Relaxed crystal structures

Ba2PdHg (Fm-3m), relaxed in r2SCAN:
{"group": "Fm-3m", "cell": {"a": 8.033}, "sites": [["Pd", "4a", 0, 0, 0], ["Hg", "4b", 0.5, 0.5, 0.5], ["Ba", "8c", 0.25, 0.25, 0.25]]}

AcPd (Cmcm), relaxed in r2SCAN:
{"group": "Cmcm", "cell": {"a": 4.14, "b": 11.616, "c": 4.714}, "sites": [["Ac", "4c", 0, 0.1339, 0.25], ["Pd", "4c", 0, 0.413, 0.25]]}

Lu2PdPt (Fm-3m), relaxed in r2SCAN:
{"group": "Fm-3m", "cell": {"a": 6.815}, "sites": [["Pd", "4a", 0, 0, 0], ["Pt", "4b", 0.5, 0.5, 0.5], ["Lu", "8c", 0.25, 0.25, 0.25]]}

Ba2PdHg (Amm2), relaxed in r2SCAN:
{"group": "Amm2", "cell": {"a": 4.904, "b": 4.638, "c": 12.26}, "sites": [["Ba", "2a", 0, 0, 0.14], ["Ba", "2b", 0.5, 0, 0.8647], ["Pd", "2a", 0, 0, 0.4416], ["Hg", "2b", 0.5, 0, 0.5694]]}

YPd (Cmcm), relaxed in r2SCAN:
{"group": "Cmcm", "cell": {"a": 3.726, "b": 10.484, "c": 4.568}, "sites": [["Y", "4c", 0, 0.1371, 0.25], ["Pd", "4c", 0, 0.4146, 0.25]]}

Ac2PdPt (Amm2), relaxed in r2SCAN:
{"group": "Amm2", "cell": {"a": 4.675, "b": 4.146, "c": 11.572}, "sites": [["Ac", "2a", 0, 0, 0.135], ["Ac", "2b", 0.5, 0, 0.8667], ["Pd", "2a", 0, 0, 0.4123], ["Pt", "2b", 0.5, 0, 0.5908]]}

BaAcPdAg (Amm2), relaxed in r2SCAN:
{"group": "Amm2", "cell": {"a": 4.618, "b": 4.367, "c": 12.594}, "sites": [["Ba", "2a", 0, 0, 0.138], ["Ac", "2b", 0.5, 0, 0.865], ["Pd", "2a", 0, 0, 0.4098], ["Ag", "2b", 0.5, 0, 0.5604]]}

Ba2PdHg (Amm2), relaxed in PBE:
{"group": "Amm2", "cell": {"a": 4.933, "b": 4.653, "c": 12.391}, "sites": [["Ba", "2a", 0, 0, 0.14], ["Ba", "2b", 0.5, 0, 0.865], ["Pd", "2a", 0, 0, 0.4397], ["Hg", "2b", 0.5, 0, 0.5702]]}

Ba2PdCd (Amm2), relaxed in r2SCAN:
{"group": "Amm2", "cell": {"a": 4.868, "b": 4.739, "c": 12.507}, "sites": [["Ba", "2a", 0, 0, 0.141], ["Ba", "2b", 0.5, 0, 0.8647], ["Pd", "2a", 0, 0, 0.4496], ["Cd", "2b", 0.5, 0, 0.5642]]}

Ba2PdZn (Amm2), relaxed in PBE:
{"group": "Amm2", "cell": {"a": 4.66, "b": 4.659, "c": 12.747}, "sites": [["Ba", "2a", 0, 0, 0.141], ["Ba", "2b", 0.5, 0, 0.8685], ["Pd", "2a", 0, 0, 0.4602], ["Zn", "2b", 0.5, 0, 0.5599]]}

Ba2PdCd (Amm2), relaxed in PBE:
{"group": "Amm2", "cell": {"a": 4.896, "b": 4.745, "c": 12.602}, "sites": [["Ba", "2a", 0, 0, 0.141], ["Ba", "2b", 0.5, 0, 0.8649], ["Pd", "2a", 0, 0, 0.4478], ["Cd", "2b", 0.5, 0, 0.5655]]}
